Relaxed structures: P63/mmc Zr(10-11) on P63/mmc MoTe2(0001)

4 cells of Zr(10-11) on 7 of MoTe2(0001), with [11-2-3] along [1-100]; the film is strained by +2.2% and −1.6% in the plane and −0.4% along its normal. The learned potential PET-MAD placed the film on the substrate, for up to three pairs of terminations. DFT then relaxed up to 6 Å on each side of the interface, with the rest of the substrate held and the rest of the film rigid, and the same atoms of each slab alone.

The interface (Mo28Te56Zr40), relaxed in r2SCAN+rVV10:
124
Lattice="0 6.1415 0 -12.4104 -3.0708 0 0 0 50.4" pbc="T T F"
Te -10.642 -2.047 6.701
Te -8.87 1.024 6.701
Te -5.324 1.024 6.701
Te -1.778 1.024 6.701
Te -7.097 4.094 6.701
Te -3.551 4.094 6.701
Te -0.005 4.094 6.701
Mo -8.872 -1.023 8.49
Mo -5.326 -1.023 8.49
Mo -10.644 2.048 8.49
Mo -7.099 2.048 8.49
Mo -3.553 2.048 8.49
Mo -0.007 2.048 8.49
Mo -1.78 5.119 8.49
Te -10.643 -2.047 10.284
Te -8.87 1.023 10.284
Te -5.325 1.024 10.284
Te -1.779 1.024 10.284
Te -7.098 4.094 10.284
Te -3.552 4.094 10.284
Te -0.006 4.094 10.284
Te -8.865 -1.024 13.762
Te -5.319 -1.024 13.762
Te -10.637 2.047 13.762
Te -7.092 2.047 13.762
Te -3.546 2.047 13.762
Te 0 2.047 13.762
Te -1.773 5.118 13.762
Mo -10.637 -2.047 15.557
Mo -8.865 1.024 15.557
Mo -5.319 1.024 15.557
Mo -1.773 1.024 15.557
Mo -7.092 4.094 15.557
Mo -3.546 4.094 15.557
Mo 0 4.094 15.557
Te -8.865 -1.024 17.353
Te -5.319 -1.024 17.353
Te -10.637 2.047 17.353
Te -7.092 2.047 17.353
Te -3.546 2.047 17.353
Te 0 2.047 17.353
Te -1.773 5.118 17.353
Te -10.637 -2.047 20.882
Te -8.865 1.024 20.882
Te -5.319 1.024 20.882
Te -1.773 1.024 20.882
Te -7.092 4.094 20.882
Te -3.546 4.094 20.882
Te 0 4.094 20.882
Mo -8.865 -1.024 22.677
Mo -5.319 -1.024 22.677
Mo -10.637 2.047 22.677
Mo -7.092 2.047 22.677
Mo -3.546 2.047 22.677
Mo 0 2.047 22.677
Mo -1.773 5.118 22.677
Te -10.637 -2.047 24.472
Te -8.865 1.024 24.472
Te -5.319 1.024 24.472
Te -1.773 1.024 24.472
Te -7.092 4.094 24.472
Te -3.546 4.094 24.472
Te 0 4.094 24.472
Te -1.753 5.123 27.761
Te -8.857 -1.085 27.901
Te -5.312 -1.113 27.902
Te -10.567 1.982 27.897
Te -3.543 2.128 27.987
Te -12.394 -1.033 28.084
Te -7.048 2.001 28.136
Mo -5.142 0.788 29.74
Mo -1.92 0.793 29.706
Mo -3.408 4.349 29.735
Mo -0.042 4.383 29.707
Mo -10.431 -2.232 29.77
Mo -8.974 0.84 29.775
Mo -7.127 4.259 29.78
Te -0.015 2.081 31.211
Te -7.019 1.976 31.402
Te -3.534 2.184 31.507
Te -5.292 -1.04 31.708
Te -10.609 1.915 31.678
Te -8.899 -1.179 31.817
Te -1.703 5.197 31.755
Zr -5.16 1.11 33.737
Zr -1.713 1.687 33.711
Zr -11.241 -0.162 33.82
Zr -8.288 0.721 33.856
Zr -6.929 3.89 33.883
Zr -3.639 4.339 34.002
Zr -10.052 3.25 34.182
Zr -0.591 5.095 34.422
Zr -5.757 -0.435 36.195
Zr -2.737 0.353 36.192
Zr -12.071 -1.769 36.266
Zr -8.841 -1.091 36.286
Zr -7.898 2.002 36.52
Zr -4.888 2.684 36.496
Zr -1.849 3.431 36.545
Zr -10.961 1.292 36.564
Zr -10.032 3.302 38.636
Zr -6.929 4.069 38.636
Zr -3.827 4.837 38.636
Zr -0.724 5.605 38.636
Zr -12.287 -0.548 39.022
Zr -9.185 0.219 39.022
Zr -6.082 0.987 39.022
Zr -2.98 1.755 39.022
Zr -11.24 1.585 41.078
Zr -8.138 2.352 41.078
Zr -5.035 3.12 41.078
Zr -1.933 3.888 41.078
Zr -10.334 -1.488 41.524
Zr -7.231 -0.721 41.524
Zr -4.129 0.047 41.524
Zr -1.026 0.815 41.524
Zr -9.345 0.754 43.448
Zr -6.243 1.522 43.448
Zr -3.14 2.289 43.448
Zr -0.037 3.057 43.448
Zr -11.518 2.996 43.782
Zr -8.415 3.763 43.782
Zr -5.313 4.531 43.782
Zr -2.21 5.299 43.782

The strained slab of P63/mmc Zr(10-11) alone (Zr40), relaxed in r2SCAN+rVV10:
40
Lattice="0 6.1415 0 -12.4104 -3.0708 0 0 0 23.04" pbc="T T F"
Zr -10.789 -0.24 6.553
Zr -7.685 0.533 6.556
Zr -4.584 1.295 6.553
Zr -1.479 2.065 6.555
Zr -9.851 2.802 6.92
Zr -6.751 3.574 6.912
Zr -3.647 4.337 6.922
Zr -0.545 5.106 6.915
Zr -11.983 -1.855 8.848
Zr -8.879 -1.086 8.847
Zr -5.778 -0.32 8.848
Zr -2.673 0.45 8.847
Zr -11.073 1.214 9.249
Zr -7.968 1.983 9.249
Zr -4.868 2.749 9.249
Zr -1.763 3.518 9.249
Zr -10.02 3.314 11.328
Zr -6.918 4.082 11.328
Zr -3.815 4.85 11.328
Zr -0.712 5.617 11.328
Zr -12.275 -0.536 11.714
Zr -9.173 0.232 11.714
Zr -6.07 0.999 11.714
Zr -2.968 1.767 11.714
Zr -11.228 1.597 13.77
Zr -8.126 2.365 13.77
Zr -5.023 3.133 13.77
Zr -1.921 3.9 13.77
Zr -10.322 -1.476 14.216
Zr -7.219 -0.708 14.216
Zr -4.117 0.059 14.216
Zr -1.014 0.827 14.216
Zr -9.333 0.767 16.139
Zr -6.231 1.534 16.139
Zr -3.128 2.302 16.139
Zr -0.025 3.07 16.139
Zr -11.506 3.008 16.474
Zr -8.404 3.776 16.474
Zr -5.301 4.544 16.474
Zr -2.198 5.311 16.474
